Relaxed crystal structures

Sc30Sb6NTe30 (P1), no spin, relaxed in r2SCAN+rVV10:
{"group": "P1", "cell": {"a": 12.407, "b": 12.41, "c": 12.375, "alpha": 109.52, "beta": 89.81, "gamma": 90.43}, "sites": [["N", "1a", 0.1656, 0.0418, 0.123], ["Sc", "1a", 0.0293, 0.0055, 0.0203], ["Sc", "1a", 0.3406, 0.6609, -0.0003], ["Sc", "1a", 0.6666, 0.327, 0.0011], ["Sc", "1a", -0.0006, 0.4988, 0.4977], ["Sc", "1a", 0.3341, 0.1676, 0.5027], ["Sc", "1a", 0.6668, 0.8324, 0.5016], ["Sc", "1a", 0.1639, 0.2124, 0.2232], ["Sc", "1a", 0.5051, 0.9149, 0.2523], ["Sc", "1a", 0.8409, 0.5854, 0.2508], ["Sc", "1a", 0.169, 0.7503, 0.7416], ["Sc", "1a", 0.504, 0.4208, 0.7517], ["Sc", "1a", 0.8349, 0.0859, 0.7543], ["Sc", "1a", 0.8326, 0.7475, 0.7462], ["Sc", "1a", 0.1642, 0.4114, 0.7389], ["Sc", "1a", 0.4969, 0.0793, 0.7481], ["Sc", "1a", 0.8283, 0.2524, 0.2488], ["Sc", "1a", 0.1685, 0.9402, 0.2266], ["Sc", "1a", 0.4924, 0.5805, 0.247], ["Sc", "1a", 0.3384, 0.3402, 0.0043], ["Sc", "1a", 0.6682, 0.0036, 0.0061], ["Sc", "1a", -0.0043, 0.6651, 0.0055], ["Sc", "1a", 0.3341, 0.8381, 0.5057], ["Sc", "1a", 0.6687, 0.5049, 0.5041], ["Sc", "1a", 0.0014, 0.1714, 0.5076], ["Sc", "1a", 0.6649, 0.6705, 0.9977], ["Sc", "1a", 0.9936, 0.3346, 0.999], ["Sc", "1a", 0.3012, 0.0068, 0.0182], ["Sc", "1a", 0.6653, 0.1641, 0.4985], ["Sc", "1a", 0.9991, 0.8312, 0.4967], ["Sc", "1a", 0.3318, 0.4945, 0.493], ["Sb", "1a", 0.1684, 0.8032, 0.9817], ["Sb", "1a", 0.5061, 0.4989, -0.0002], ["Sb", "1a", 0.8377, 0.1621, 0.0014], ["Sb", "1a", 0.1665, 0.3285, 0.4884], ["Sb", "1a", 0.5009, -0.0008, 0.5014], ["Sb", "1a", 0.8346, 0.6668, 0.4985], ["Te", "1a", 0.3327, 0.9174, 0.7534], ["Te", "1a", 0.6666, 0.5862, 0.7508], ["Te", "1a", -0.0055, 0.2555, 0.7499], ["Te", "1a", 0.3284, 0.4129, 0.2478], ["Te", "1a", 0.6674, 0.0833, 0.2523], ["Te", "1a", 0.0041, 0.7529, 0.2494], ["Te", "1a", 0.1663, 0.1773, 0.9666], ["Te", "1a", 0.497, 0.8374, 0.9991], ["Te", "1a", 0.8286, 0.499, 0.9969], ["Te", "1a", 0.1673, 0.6642, 0.4912], ["Te", "1a", 0.5029, 0.3346, 0.4996], ["Te", "1a", 0.833, 0.9998, 0.5023], ["Te", "1a", 0.8369, 0.8364, -0.0005], ["Te", "1a", 0.1661, 0.4981, -0.0051], ["Te", "1a", 0.4953, 0.1626, 0.0008], ["Te", "1a", 0.8308, 0.3356, 0.5036], ["Te", "1a", 0.1664, -0.0018, 0.49], ["Te", "1a", 0.4978, 0.6666, 0.5008], ["Te", "1a", 0.3354, 0.2528, 0.7504], ["Te", "1a", 0.6657, 0.9162, 0.7526], ["Te", "1a", 0.9991, 0.5814, 0.7477], ["Te", "1a", 0.3299, 0.7539, 0.2509], ["Te", "1a", 0.6648, 0.42, 0.2519], ["Te", "1a", 0.9704, 0.0799, 0.2664], ["Te", "1a", 0.6686, 0.7471, 0.2495], ["Te", "1a", 0.0044, 0.4126, 0.2476], ["Te", "1a", 0.3633, 0.0976, 0.2622], ["Te", "1a", 0.6669, 0.2494, 0.7503], ["Te", "1a", 0.0007, 0.9177, 0.7517], ["Te", "1a", 0.3343, 0.5808, 0.7447]]}
